Relaxed surfaces of K2C2O3H2 (Cmcm)

Miller indices refer to the conventional cell with roughly a = 18.4 Å, b = 10.6 Å, c = 7.5 Å. A slab's termination, or an adsorbate's site, needn't be the most stable one. Unless it was free, the lattice is the bulk crystal's, which may come from another functional.

A (201) slab (24 C, 24 H, 24 K and 36 O atoms), relaxed in r2SCAN+rVV10 with the first 45 atoms held:
108
Lattice="10.915 0 0 5.4575 11.8773 0 0 0 26.8313" pbc="T T F"
O 11.057 9.846 11.471
H 15.287 10.03 11.618
O 7.227 4.253 11.747
H 1.078 0.29 11.764
C 2.464 4.47 11.92
O 3.753 4.492 11.937
K 3.646 1.615 12.001
K 7.269 1.606 12.013
C 5.015 10.725 12.171
O 9.122 10.725 12.171
C 10.423 10.725 12.171
K 9.103 7.957 12.341
K 12.726 7.966 12.33
C 7.921 5.102 12.423
O 9.211 5.08 12.406
O 12.685 5.319 12.596
H 6.535 9.282 12.579
H 15.287 11.419 12.725
O 11.057 11.603 12.871
O 7.305 6.001 13.139
C 5.871 9.959 13.132
K 10.915 3.187 13.263
H 4.38 8.494 13.568
H 6.535 10.65 13.669
K 5.457 4.08 13.974
O 9.068 1.266 14.098
C 5.044 9.185 14.105
O 10.773 7.541 14.366
H 6.543 7.725 14.512
O 3.688 1.948 14.641
H 15.295 9.862 14.658
O 7.162 2.187 14.831
C 8.451 2.165 14.814
K 9.103 11.178 14.907
K 12.726 11.187 14.896
C 5.9 8.42 15.065
C 11.407 8.42 15.065
O 12.708 8.42 15.065
K 9.103 5.661 15.224
K 12.726 5.652 15.235
O 1.704 2.775 15.3
C 2.994 2.797 15.317
O 9.145 3.014 15.49
H 4.38 6.977 15.473
H 6.543 9.114 15.619
H 10.997 2.796 7.657
H 9.531 1.88 8.059
K 5.358 7.955 8.213
H 0.728 0.533 8.513
C 10.441 2.325 8.47
O 5.195 0.017 8.935
O 7.151 6.233 8.949
O 3.492 6.333 9.006
C 11.263 1.283 9.216
H 10.139 3.113 9.167
K 7.387 3.676 9.248
K 3.569 3.807 9.254
O 7.192 0.948 9.371
C 5.892 0.991 9.374
C 7.827 7.163 9.546
K 12.653 10.149 9.472
C 13.794 7.308 9.593
K 9.154 9.904 9.597
H 1.218 1.763 9.675
O 9.098 7.104 9.669
O 12.519 7.374 9.651
H 9.625 0.037 9.848
O 5.319 2.056 9.869
O 7.182 8.191 10.031
O 14.51 8.26 10.139
C 10.456 0.587 10.305
K 10.936 5.499 10.405
H 6.446 10.878 10.574
H 9.98 1.354 10.933
O 1.845 3.559 11.219
K 5.426 6.452 11.209
C 5.834 11.551 11.186
O 10.775 9.335 15.718
H 6.467 5.883 15.918
K 10.943 0.829 16.032
O 3.608 3.713 16.016
C 5.136 7.531 16.044
C 6.084 6.535 16.718
H 4.6 8.134 16.786
K 5.444 1.828 16.867
H 6.96 7.041 17.133
O 7.331 10.894 17.103
O 14.646 10.985 17.212
O 10.983 5.198 17.336
H 4.538 5.18 17.491
O 7.273 0.193 17.575
K 12.689 9.261 17.627
O 9.32 11.795 17.572
C 8.046 11.851 17.642
C 8.544 0.139 17.694
C 5.466 5.675 17.772
C 10.459 6.286 17.83
K 9.212 9.037 17.762
O 9.16 6.367 17.871
K 1.809 3.453 17.962
K 8.811 3.636 17.968
O 1.975 0.943 18.236
O 11.196 7.249 18.228
O 9.222 1.074 18.281
C 5.999 5.473 18.977
K 5.556 11.214 19.028
H 6.94 5.941 19.251
H 5.514 4.842 19.714

A (100) slab (48 C, 48 H, 48 K and 72 O atoms), relaxed in r2SCAN+rVV10 with the first 148 atoms held:
216
Lattice="10.915 0 0 0 14.7998 0 0 0 36.3875" pbc="T T F"
O 1.847 1.85 11.996
O 9.068 5.55 11.996
O 1.847 9.25 11.996
O 9.068 12.95 11.996
O 7.227 1.85 12.867
O 3.688 5.55 12.867
O 7.227 9.25 12.867
O 3.688 12.95 12.867
K 0 0 12.978
K 0 3.7 12.978
K 0 7.4 12.978
K 0 11.1 12.978
C 2.464 1.85 13.144
C 8.451 5.55 13.144
C 2.464 9.25 13.144
C 8.451 12.95 13.144
O 3.753 1.85 13.172
O 7.162 5.55 13.172
O 3.753 9.25 13.172
O 7.162 12.95 13.172
O 9.211 1.85 13.925
O 1.704 5.55 13.925
O 9.211 9.25 13.925
O 1.704 12.95 13.925
C 7.921 1.85 13.953
C 2.994 5.55 13.953
C 7.921 9.25 13.953
C 2.994 12.95 13.953
K 5.457 0 14.119
K 5.457 3.7 14.119
K 5.457 7.4 14.119
K 5.457 11.1 14.119
O 1.77 1.85 14.23
O 9.145 5.55 14.23
O 1.77 9.25 14.23
O 9.145 12.95 14.23
O 7.305 1.85 15.101
O 3.61 5.55 15.101
O 7.305 9.25 15.101
O 3.61 12.95 15.101
K 9.103 0.007 16.135
K 1.812 3.707 16.135
K 9.103 3.693 16.135
K 1.812 7.393 16.135
K 9.103 7.407 16.135
K 1.812 11.107 16.135
K 9.103 11.093 16.135
K 1.812 14.793 16.135
O 10.773 1.85 17.07
O 0.142 5.55 17.07
O 10.773 9.25 17.07
O 0.142 12.95 17.07
H 4.38 0.632 17.319
H 6.543 1.85 17.306
H 4.38 3.068 17.319
H 6.535 4.332 17.319
H 4.372 5.55 17.306
H 6.535 6.767 17.319
H 4.38 8.032 17.319
H 6.543 9.25 17.306
H 4.38 10.467 17.319
H 6.535 11.732 17.319
H 4.372 12.95 17.306
H 6.535 14.167 17.319
C 5.044 0.622 18.194
C 0.492 1.85 18.194
O 1.793 1.85 18.194
C 5.9 1.85 18.194
C 5.044 3.078 18.194
C 5.871 4.322 18.194
C 5.015 5.55 18.194
O 9.122 5.55 18.194
C 10.423 5.55 18.194
C 5.871 6.778 18.194
C 5.044 8.022 18.194
C 0.492 9.25 18.194
O 1.793 9.25 18.194
C 5.9 9.25 18.194
C 5.044 10.478 18.194
C 5.871 11.722 18.194
C 5.015 12.95 18.194
O 9.122 12.95 18.194
C 10.423 12.95 18.194
C 5.871 14.178 18.194
H 4.38 0.632 19.068
H 6.543 1.85 19.082
H 4.38 3.068 19.068
H 6.535 4.332 19.068
H 4.372 5.55 19.082
H 6.535 6.767 19.068
H 4.38 8.032 19.068
H 6.543 9.25 19.082
H 4.38 10.467 19.068
H 6.535 11.732 19.068
H 4.372 12.95 19.082
H 6.535 14.167 19.068
O 10.773 1.85 19.317
O 0.142 5.55 19.317
O 10.773 9.25 19.317
O 0.142 12.95 19.317
K 9.103 0.007 20.253
K 1.812 3.707 20.253
K 9.103 3.693 20.253
K 1.812 7.393 20.253
K 9.103 7.407 20.253
K 1.812 11.107 20.253
K 9.103 11.093 20.253
K 1.812 14.793 20.253
O 7.305 1.85 21.286
O 3.61 5.55 21.286
O 7.305 9.25 21.286
O 3.61 12.95 21.286
O 1.77 1.85 22.158
O 9.145 5.55 22.158
O 1.77 9.25 22.158
O 9.145 12.95 22.158
K 5.457 0 22.269
K 5.457 3.7 22.269
K 5.457 7.4 22.269
K 5.457 11.1 22.269
C 7.921 1.85 22.435
C 2.994 5.55 22.435
C 7.921 9.25 22.435
C 2.994 12.95 22.435
O 9.211 1.85 22.463
O 1.704 5.55 22.463
O 9.211 9.25 22.463
O 1.704 12.95 22.463
C 2.464 1.85 23.243
O 3.753 1.85 23.215
O 7.162 5.55 23.215
C 8.451 5.55 23.243
C 2.464 9.25 23.243
O 3.753 9.25 23.215
O 7.162 12.95 23.215
C 8.451 12.95 23.243
K 0 0 23.409
K 0 3.7 23.409
K 0 7.4 23.409
K 0 11.1 23.409
O 7.227 1.85 23.52
O 3.688 5.55 23.52
O 7.227 9.25 23.52
O 3.688 12.95 23.52
O 1.847 1.85 24.392
O 9.068 5.55 24.392
O 1.847 9.25 24.392
O 9.068 12.95 24.392
O 7.246 9.348 9.349
O 7.282 2.396 9.435
O 6.019 0.566 9.685
C 6.144 1.854 9.659
C 6.137 8.825 9.716
O 5.105 2.6 9.929
O 6.043 7.541 9.905
O 5.117 9.592 9.982
K 6.89 4.686 10.495
K 8.242 0.511 10.89
K 7.124 11.398 10.863
K 3.901 0.35 10.973
K 3.287 3.756 10.993
K 3.774 7.585 11.026
K 8.355 7.823 10.999
K 3.44 11.069 10.994
K 7.615 3.657 25.435
K 7.211 7.176 25.409
K 7.171 14.557 25.425
K 3.861 3.395 25.499
K 2.901 7.135 25.459
K 3.845 10.792 25.516
K 7.591 11.078 25.462
K 2.771 14.488 25.483
H 0.965 5.032 25.952
H 0.274 2.342 26.053
H 0.299 7.681 26.147
H 10.47 9.995 26.449
H 10.501 14.706 26.374
O 5.895 5.038 26.468
O 5.832 12.444 26.481
H 10.259 4.941 26.605
H 10.17 12.35 26.57
O 5.099 7.119 26.748
O 5.011 14.522 26.704
C 4.922 5.838 26.804
C 4.847 13.243 26.794
C 0.402 4.978 26.897
H 9.776 7.202 27.026
C 0.026 2.504 27.11
O 3.77 5.355 27.099
O 3.7 12.753 27.103
H 9.86 2.705 27.169
C 10.841 7.437 27.152
C 10.385 0.073 27.457
C 10.233 9.857 27.516
H 9.324 0.311 27.614
H 1.846 3.558 27.641
C 0.762 3.711 27.648
H 9.152 9.661 27.588
C 0.628 6.225 27.725
C 10.034 12.38 27.66
H 1.383 0.99 27.8
H 8.953 12.457 27.837
C 0.32 1.246 27.893
H 1.702 6.393 27.862
C 0.084 8.657 28.029
H 1.147 8.916 28.099
H 0.914 13.442 28.114
C 10.747 13.604 28.196
C 10.599 11.115 28.272
H 0.777 11.198 28.281
H 0.492 3.837 28.702
H 0.223 6.049 28.728
H 0.158 1.431 28.96
H 10.679 8.421 29.048
H 10.293 11.026 29.319
H 10.54 13.728 29.264

A (132) slab (60 C, 60 H, 60 K and 90 O atoms), relaxed in r2SCAN+rVV10 with the first 151 atoms held:
270
Lattice="13.0711 0 0 4.4599 22.3439 0 0 0 31.1333" pbc="T T F"
K 1.428 6.718 12.07
K 3.658 17.89 12.07
O 3.945 5.517 12.226
H 6.456 8.698 12.238
O 13.379 9.274 12.186
H 5.125 20.994 12.191
K 10.081 0.668 12.348
C 9.54 4.224 12.286
K 12.32 11.834 12.338
K 8.712 15.549 12.349
K 6.474 4.383 12.359
O 11.117 14.421 12.378
H 6.368 22.201 12.433
C 3.386 4.373 12.502
C 7.079 20.188 12.493
O 9.006 3.087 12.578
O 12.714 15.97 12.689
C 5.263 14.684 12.765
H 6.741 19.2 12.834
C 6.03 21.213 12.773
K 13.008 3.508 12.918
O 10.603 4.636 12.889
K 9.401 7.223 12.929
K 15.246 14.674 12.908
K 11.639 18.389 12.919
H 2.193 10.359 13.029
O 4.704 13.54 13.041
C 12.181 14.833 12.981
O 8.341 9.783 13.081
H 7.984 20.407 13.076
O 7.423 0.024 13.247
K 4.991 1.167 13.197
K 7.221 12.339 13.197
O 9.897 11.369 13.335
H 3.455 11.584 13.274
O 3.905 3.616 13.409
C 4.145 9.568 13.357
O 6.324 15.036 13.405
C 3.093 10.603 13.606
H 3.795 8.59 13.713
C 9.415 10.223 13.675
O 12.724 14.089 13.9
O 9.132 17.783 13.937
H 16.817 22.076 13.882
H 5.038 9.796 13.955
H 0.53 0.939 14.124
C 5.692 21.269 14.23
C 12.441 21.65 14.161
O 13.491 5.912 14.427
O 15.531 16.836 14.431
O 11.959 20.504 14.501
C 4.639 22.304 14.479
K 12.405 8.361 14.639
O 9.973 9.505 14.59
K 14.635 19.533 14.639
H 5.329 20.289 14.562
H 13.871 11.466 14.76
O 4.08 18.333 14.795
H 6.592 21.514 14.808
O 13.514 22.089 14.755
K 7.995 2.305 14.908
O 6.793 4.892 14.947
K 4.388 6.02 14.918
K 10.217 13.484 14.918
C 9.675 17.039 14.855
K 6.609 17.199 14.928
H 15.115 12.672 15.002
C 2.754 10.66 15.063
O 9.141 15.902 15.148
C 3.522 17.188 15.072
C 14.009 5.156 15.334
O 8.39 6.442 15.258
C 14.777 11.684 15.343
H 2.416 9.672 15.404
K 10.922 5.145 15.477
K 7.314 8.86 15.488
K 13.143 16.323 15.487
O 10.738 17.452 15.458
K 9.536 20.039 15.498
H 10.939 0.83 15.598
O 13.451 4.011 15.61
C 7.856 5.304 15.55
H 3.66 10.878 15.646
O 4.017 0.255 15.65
H 12.202 2.055 15.843
K 2.896 2.811 15.766
O 7.558 12.839 15.816
K 5.126 13.982 15.766
C 12.892 0.04 15.926
O 5.572 1.84 15.904
O 2 5.508 15.974
O 4.04 16.432 15.978
C 5.09 0.694 16.244
C 11.839 1.075 16.175
H 17.001 21.405 16.282
H 0.714 0.268 16.524
O 8.399 4.561 16.469
O 4.807 8.255 16.506
H 12.493 12.547 16.451
C 8.116 12.121 16.73
H 13.736 13.754 16.693
C 14.438 11.741 16.8
O 11.207 7.308 17.001
C 13.386 12.775 17.049
O 13.626 18.728 16.997
H 14.076 10.76 17.131
O 7.634 10.975 17.07
K 10.31 10.005 17.209
K 12.54 21.177 17.209
O 10.108 22.32 17.159
H 9.547 1.937 17.329
O 9.19 12.561 17.324
C 5.35 7.511 17.424
O 12.827 8.804 17.364
H 15.338 11.985 17.377
K 5.892 3.955 17.487
K 2.285 7.67 17.498
K 8.13 15.121 17.477
O 6.928 17.708 17.516
K 4.523 18.836 17.488
C 11.501 1.131 17.632
H 10.79 3.144 17.571
C 12.268 7.66 17.641
O 4.817 6.373 17.717
O 8.525 19.257 17.827
C 10.452 2.156 17.912
C 14.145 17.971 17.903
H 11.163 0.143 17.973
O 6.414 7.923 18.028
K 11.057 17.961 18.046
K 8.819 6.795 18.056
K 5.211 10.51 18.067
C 7.991 18.12 18.12
K 7.45 21.676 18.057
H 12.406 1.35 18.215
O 4.152 13.07 18.22
H 11.075 13.646 18.167
O 13.586 16.826 18.18
K 13.873 4.454 18.335
K 16.103 15.626 18.335
O 3.233 3.31 18.385
H 12.337 14.87 18.413
O 12.787 6.903 18.547
C 13.027 12.855 18.495
O 5.707 14.656 18.474
O 15.206 18.323 18.543
C 11.974 13.89 18.744
C 5.226 13.51 18.814
H 12.677 11.877 18.851
H 8.168 3.019 19.02
O 8.534 17.376 19.038
K 14.986 16.154 7.697
O 15.557 18.821 8.432
H 8.668 19.352 8.616
O 13.022 14.977 8.92
H 8.875 17.553 9.061
C 16.458 18.355 9.209
C 8.658 18.57 9.365
O 4.576 2.736 9.479
O 16.419 17.09 9.546
K 16.017 21.385 9.473
O 6.407 13.868 9.574
C 13.649 14.19 9.749
K 5.897 16.577 9.696
O 4.325 19.087 9.714
K 10.673 14.235 9.791
O 8.169 15.229 9.808
O 10.813 1.798 9.864
K 8.443 2.79 9.879
C 7.58 14.087 10.023
K 2.006 2.259 10.124
O 14.857 14.518 10.097
O 12.454 3.297 10.203
O 13.085 13.154 10.224
C 5.021 1.893 10.306
K 4.059 13.374 10.346
C 11.939 2.129 10.395
K 11.335 5.593 10.366
K 13.747 17.098 10.467
H 6.506 19.858 10.452
O 4.337 0.837 10.638
H 7.846 20.993 10.636
O 8.21 13.195 10.736
O 12.429 19.401 10.73
K 11.183 21.737 10.725
K 9.241 10.806 10.766
C 8.409 18.899 10.766
O 13.804 21.156 10.78
O 6.188 2.058 10.875
C 7.427 20.054 11.012
O 11.407 9.569 11.139
O 12.563 1.276 11.153
C 13.516 19.963 11.151
H 5.376 7.46 11.311
H 3.586 9.199 11.293
H 8.087 18.009 11.323
H 9.368 19.164 11.266
O 8.986 4.973 11.372
H 4.83 10.438 11.531
C 5.551 8.452 11.706
C 12.255 8.813 11.725
O 2.271 4.06 11.945
O 11.975 7.55 11.911
C 4.493 9.438 11.853
O 4.718 15.467 11.903
O 14.298 19.311 11.966
H 13.931 13.072 19.084
C 3.853 2.552 19.223
O 4.995 20.973 19.185
C 10.106 2.244 19.397
H 9.326 4.26 19.42
H 10.306 15.635 19.445
K 6.343 0.607 19.537
O 3.406 1.4 19.586
O 5.864 12.775 19.647
H 9.784 1.254 19.741
C 9.004 3.246 19.694
O 9.289 9.254 19.704
K 8.208 11.63 19.651
O 11.36 20.227 19.672
O 4.975 2.965 19.752
O 13.143 21.571 19.779
K 3.841 5.457 19.944
H 11.009 2.507 19.958
O 4.25 9.197 19.98
K 13.458 9.19 19.955
K 6.249 16.649 20.038
C 5.624 20.163 19.999
K 15.585 20.364 20.096
C 12.554 20.476 20.14
C 11.559 14.044 20.205
O 5.134 18.992 20.218
C 9.96 8.361 20.379
H 9.451 14.472 20.393
C 10.405 15.049 20.369
O 2.524 7.848 20.457
O 13.07 3.266 20.638
O 9.404 7.204 20.597
C 3.752 8.243 20.649
K 6.83 8.217 20.582
H 11.283 13.069 20.625
K 9.059 19.464 20.552
O 6.718 20.564 20.553
K 1.069 0.837 20.66
H 6.635 4.135 20.724
K 11.761 5.933 20.756
O 11.146 8.601 20.792
H 12.422 14.378 20.799
K 13.269 17.18 20.794
O 13.137 19.642 20.917
O 1.292 5.038 21.038
C 8.537 3.231 21.144
C 1.007 3.79 21.253
H 8.184 2.218 21.388
H 7.846 5.258 21.356
C 7.44 4.245 21.458
O 4.468 7.582 21.518
C 10.536 15.972 21.529
H 9.772 16.741 21.63
H 9.4 3.396 21.802
O 1.743 3.088 22.046
K 4.122 2.437 22.171
H 10.845 15.531 22.477
H 5.535 5.844 22.625
K 2.55 6.43 22.751
C 6.849 4.075 22.859
H 6.679 2.995 23.038
C 5.616 4.876 23.114
H 7.64 4.312 23.597
H 5.21 4.842 24.126

A (221) slab (36 C, 36 H, 36 K and 54 O atoms), relaxed in r2SCAN+rVV10 with the first 58 atoms held:
162
Lattice="10.7748 0 0 -5.2462 17.5387 0 0 0 27.2993" pbc="T T F"
H 0.216 10.184 11.487
O 5.582 14.626 11.578
O 5.193 10.351 11.751
H -0.216 14.793 11.841
K 7.153 8.245 11.873
K 3.514 8.259 11.908
O 8.919 6.11 11.976
O 1.78 1.786 12.072
K -0.072 3.992 12.106
H -1.316 10.666 12.247
C 7.761 1.93 12.299
O 9.051 1.918 12.28
C -0.224 10.723 12.335
C 0.209 12.155 12.298
H 1.3 12.216 12.414
O 7.173 10.913 12.635
C 5.87 10.94 12.677
H 0.208 8.096 12.831
C 2.409 2.391 13.022
O 3.696 2.417 13.064
K 5.318 0.312 13.215
O 7.114 2.529 13.24
H -0.208 12.691 13.162
O -1.731 15.745 13.337
K -3.514 13.596 13.406
K 3.622 13.622 13.433
H -1.3 8.572 13.579
C 0.209 10.082 13.617
O 5.286 11.556 13.646
O 5.489 7.176 13.653
C -0.209 8.651 13.683
H 1.3 10.161 13.721
K 3.514 5.137 13.893
K 7.153 5.111 13.866
O 1.731 2.988 13.962
K -0.072 0.882 14.084
H 0.208 6.042 14.138
O 3.661 16.204 14.059
O -3.696 16.316 14.236
C -2.409 16.342 14.277
H -0.208 10.636 14.468
C 4.905 7.793 14.622
O 3.602 7.82 14.665
H -1.3 6.517 14.885
C -0.209 6.578 15.001
C 0.224 8.01 14.964
O 1.724 16.814 15.019
C 3.014 16.802 15.001
H 1.316 8.066 15.053
K 0.072 14.741 15.193
O -1.78 16.946 15.227
O 1.856 12.623 15.323
K 3.622 10.488 15.426
K 7.261 10.474 15.391
H 0.216 3.94 15.458
O 5.582 8.382 15.549
O 5.193 4.107 15.722
H -0.216 8.549 15.812
H 7.448 0.041 6.437
H 0.261 16.282 7.277
C 2.074 17.532 7.519
H 6.981 1.005 7.829
C 1.102 16.496 7.931
H 3.063 17.38 7.976
K 3.472 14.253 8.136
K 0.164 10.224 8.151
O 5.32 15.919 8.348
O -1.402 8.293 8.541
O -2.476 10.253 8.475
O 2.881 10.5 8.474
C -2.468 8.981 8.744
K -3.445 14.216 8.793
H 0.082 14.27 8.851
O -3.492 16.819 8.949
C -4.789 16.869 8.904
K 5.735 10.497 9.093
K 5.354 6.484 9.238
O 7.252 8.412 9.227
O 3.813 8.586 9.195
C 2.841 9.415 9.195
K 2.026 2.089 9.413
C 0.975 16.144 9.361
O 10.619 0.32 9.476
K 8.906 2.269 9.55
O 3.65 4.244 9.491
H -1.029 15.405 9.61
C -0.006 15.01 9.661
H 1.961 15.852 9.758
O 5.277 13.151 9.89
K 0.022 6.748 9.955
O 1.825 9.243 9.998
H 0.719 17.037 9.969
O 1.57 4.617 10.224
O 8.828 4.692 10.246
H 0.255 12.316 10.159
C 2.841 4.822 10.32
C 4.824 13.996 10.748
K 3.097 11.586 10.821
O 3.533 14.198 10.791
H -1.275 12.765 10.877
C -0.188 12.855 11.01
C 0.262 14.303 10.99
C 8.224 5.432 11.107
O 6.935 5.496 11.154
H 1.342 14.324 11.172
K 5.353 3.454 11.27
O 3.318 5.58 11.261
O 7.109 1.315 11.356
K 3.746 16.807 11.438
K -3.523 16.753 11.58
K 3.562 2.019 15.763
K 7.247 2.039 15.792
O 3.676 17.421 15.938
O -3.246 13.107 16.027
K 5.399 15.197 16.027
O 3.888 13.105 16.129
C 2.612 13.294 16.15
C 0.225 5.887 16.293
H -1.265 4.344 16.355
C -0.171 4.422 16.357
H 1.322 5.964 16.367
H -0.225 1.797 16.692
C 5.829 4.639 16.702
O 7.131 4.663 16.682
O 2.083 14.16 16.946
C -2.811 13.87 16.98
O -1.554 14.141 17.09
H -0.175 6.44 17.153
H 1.486 3.576 17.408
K 7.129 7.33 17.414
K 3.756 7.533 17.356
C 0.399 3.665 17.55
C -0.18 2.26 17.699
O 5.209 5.151 17.722
K 0.24 12.277 17.786
O -3.658 14.405 17.805
K 1.957 16.553 17.764
O 7.362 9.868 17.873
K -2.193 16.581 17.861
H 9.525 2.32 17.97
O 3.741 10.058 17.997
O 6.191 1.441 18.133
K 5.654 12.003 18.065
O 3.957 1.571 18.346
H 5.113 16.995 18.382
H 0.245 4.23 18.48
C -2.291 9.725 18.507
C 0.526 1.378 18.649
H 1.595 1.513 18.794
C 5.146 1.821 18.802
O -1.89 8.527 18.823
C 2.731 9.894 18.79
O -1.579 10.746 18.807
K 7.321 3.758 19.134
C 10.629 0.174 19.179
O 2.433 8.694 19.195
O 2.015 10.893 19.151
K 3.383 4.013 19.283
H 9.671 0.42 19.665
O 5.287 2.492 19.889
H -4.783 17.17 19.904
K 0.149 9.389 20.196

A (221) slab (36 C, 36 H, 36 K and 54 O atoms), relaxed in r2SCAN+rVV10 with the first 58 atoms held:
162
Lattice="10.7748 0 0 -5.2462 17.5387 0 0 0 27.2993" pbc="T T F"
H 0.216 10.184 11.487
O 5.582 14.626 11.578
O 5.193 10.351 11.751
H -0.216 14.793 11.841
K 7.153 8.245 11.873
K 3.514 8.259 11.908
O 8.919 6.11 11.976
O 1.78 1.786 12.072
K -0.072 3.992 12.106
H -1.316 10.666 12.247
C 7.761 1.93 12.299
O 9.051 1.918 12.28
C -0.224 10.723 12.335
C 0.209 12.155 12.298
H 1.3 12.216 12.414
O 7.173 10.913 12.635
C 5.87 10.94 12.677
H 0.208 8.096 12.831
C 2.409 2.391 13.022
O 3.696 2.417 13.064
K 5.318 0.312 13.215
O 7.114 2.529 13.24
H -0.208 12.691 13.162
O -1.731 15.745 13.337
K -3.514 13.596 13.406
K 3.622 13.622 13.433
H -1.3 8.572 13.579
C 0.209 10.082 13.617
O 5.286 11.556 13.646
O 5.489 7.176 13.653
C -0.209 8.651 13.683
H 1.3 10.161 13.721
K 3.514 5.137 13.893
K 7.153 5.111 13.866
O 1.731 2.988 13.962
K -0.072 0.882 14.084
H 0.208 6.042 14.138
O 3.661 16.204 14.059
O -3.696 16.316 14.236
C -2.409 16.342 14.277
H -0.208 10.636 14.468
C 4.905 7.793 14.622
O 3.602 7.82 14.665
H -1.3 6.517 14.885
C -0.209 6.578 15.001
C 0.224 8.01 14.964
O 1.724 16.814 15.019
C 3.014 16.802 15.001
H 1.316 8.066 15.053
K 0.072 14.741 15.193
O -1.78 16.946 15.227
O 1.856 12.623 15.323
K 3.622 10.488 15.426
K 7.261 10.474 15.391
H 0.216 3.94 15.458
O 5.582 8.382 15.549
O 5.193 4.107 15.722
H -0.216 8.549 15.812
H 7.437 0.045 6.435
H 0.253 16.279 7.272
C 2.062 17.533 7.518
H 6.965 1.003 7.831
C 1.095 16.489 7.926
H 3.052 17.384 7.973
K 0.169 10.223 8.146
K 3.458 14.281 8.14
O 5.318 15.931 8.349
O -1.403 8.29 8.532
O -2.475 10.25 8.47
O 2.88 10.492 8.472
C -2.468 8.979 8.738
K -3.453 14.226 8.781
H 0.082 14.269 8.851
O -3.492 16.828 8.948
C -4.789 16.879 8.905
K 5.733 10.499 9.093
K 5.353 6.48 9.238
O 7.254 8.411 9.225
O 3.815 8.582 9.2
C 2.842 9.409 9.195
K 2.026 2.093 9.413
C 0.959 16.15 9.36
O 10.621 0.329 9.481
K 8.898 2.268 9.546
O 3.651 4.246 9.491
H -1.039 15.394 9.609
C -0.013 15.008 9.66
H 1.944 15.873 9.769
O 5.275 13.155 9.886
K 0.023 6.748 9.955
O 1.823 9.235 9.996
H 0.686 17.045 9.957
O 1.573 4.623 10.229
O 8.83 4.694 10.245
H 0.253 12.315 10.159
C 2.844 4.825 10.322
C 4.823 13.997 10.747
K 3.096 11.588 10.814
O 3.532 14.199 10.793
H -1.277 12.764 10.878
C -0.19 12.855 11.01
C 0.26 14.303 10.989
C 8.225 5.432 11.106
O 6.936 5.495 11.152
H 1.34 14.325 11.167
K 5.354 3.451 11.27
O 3.324 5.582 11.262
O 7.109 1.315 11.357
K 3.747 16.809 11.439
K -3.521 16.753 11.579
K 3.56 2.019 15.764
K 7.256 2.041 15.793
O 3.677 17.422 15.937
O -3.253 13.102 16.028
K 5.397 15.201 16.026
O 3.887 13.105 16.131
C 2.612 13.294 16.151
C 0.226 5.887 16.293
H -1.262 4.341 16.362
C -0.168 4.422 16.358
H 1.322 5.966 16.366
H -0.182 1.792 16.696
C 5.827 4.641 16.702
O 7.13 4.67 16.681
O 2.081 14.157 16.949
C -2.815 13.867 16.978
O -1.558 14.137 17.086
H -0.174 6.44 17.153
H 1.499 3.595 17.404
K 7.122 7.331 17.419
K 3.749 7.525 17.354
C 0.411 3.671 17.549
C -0.151 2.258 17.703
O 5.206 5.15 17.723
K 0.238 12.279 17.782
O -3.66 14.404 17.804
K 1.976 16.552 17.771
O 7.363 9.873 17.877
K -2.19 16.578 17.863
H 9.553 2.305 17.966
O 3.742 10.054 17.998
O 6.248 1.447 18.15
K 5.649 12.01 18.062
O 4.01 1.549 18.337
H 5.207 16.974 18.428
H 0.255 4.233 18.48
C -2.292 9.727 18.513
C 0.562 1.395 18.665
H 1.636 1.52 18.782
C 5.19 1.815 18.806
O -1.894 8.53 18.83
C 2.73 9.892 18.788
O -1.578 10.746 18.813
K 7.343 3.765 19.135
O 2.014 10.891 19.146
C 10.677 0.189 19.208
O 2.429 8.693 19.193
K 3.39 3.979 19.283
H 9.699 0.425 19.654
O 5.312 2.489 19.894
H -4.746 17.224 19.968
K 0.15 9.388 20.203
